Relaxed structures: Mn2FeGeN

In Mn2FeGeN, a fraction x of the Fe atoms was replaced by V. Every composition used one cell of 10 atoms with 2 of these sites, and the atoms and the lattice relaxed.

Mn2FeGeN (I4/mcm), relaxed in PBEsol (VASP):
{"group": "I4/mcm", "cell": {"a": 5.201, "c": 7.483}, "sites": [["Fe", "4a", 0, 0, 0.25], ["Ge", "4b", 0, 0.5, 0.25], ["Mn", "8h", 0.2008, 0.2992, 0.5], ["N", "4c", 0, 0, 0]]}

Mn2FeGeN (I4/mcm), relaxed in BEEF-vdW (VASP) (doubtful: a missing or small moment may come from starting with too little spin, or none):
{"group": "I4/mcm", "cell": {"a": 5.272, "c": 7.595}, "sites": [["Fe", "4a", 0, 0, 0.25], ["Ge", "4b", 0, 0.5, 0.25], ["Mn", "8h", 0.2003, 0.2997, 0.5], ["N", "4c", 0, 0, 0]]}

Mn4VFeGe2N2 (I422), spin-polarized, relaxed in PBEsol (VASP) (doubtful):
{"group": "I422", "cell": {"a": 5.211, "c": 7.77}, "sites": [["Fe", "2b", 0, 0, 0.5], ["Ge", "4c", 0, 0.5, 0], ["Mn", "8j", 0.1995, 0.3005, 0.25], ["N", "4e", 0, 0, 0.2539], ["V", "2a", 0, 0, 0]]}

Mn4VFeGe2N2 (I422), spin-polarized, relaxed in BEEF-vdW (VASP) (doubtful):
{"group": "I422", "cell": {"a": 5.269, "c": 8.118}, "sites": [["Fe", "2b", 0, 0, 0.5], ["Ge", "4c", 0, 0.5, 0], ["Mn", "8j", 0.1886, 0.3114, 0.25], ["N", "4e", 0, 0, 0.2539], ["V", "2a", 0, 0, 0]]}

Mn2VGeN (I4/mcm), spin-polarized, relaxed in PBEsol (VASP):
{"group": "I4/mcm", "cell": {"a": 5.191, "c": 7.997}, "sites": [["Ge", "4b", 0, 0.5, 0.25], ["Mn", "8h", 0.1874, 0.3126, 0.5], ["N", "4c", 0, 0, 0], ["V", "4a", 0, 0, 0.25]]}

Mn2VGeN (I4/mcm), spin-polarized, relaxed in BEEF-vdW (VASP) (doubtful):
{"group": "I4/mcm", "cell": {"a": 5.314, "c": 8.126}, "sites": [["Ge", "4b", 0, 0.5, 0.25], ["Mn", "8h", 0.1912, 0.3088, 0.5], ["N", "4c", 0, 0, 0], ["V", "4a", 0, 0, 0.25]]}
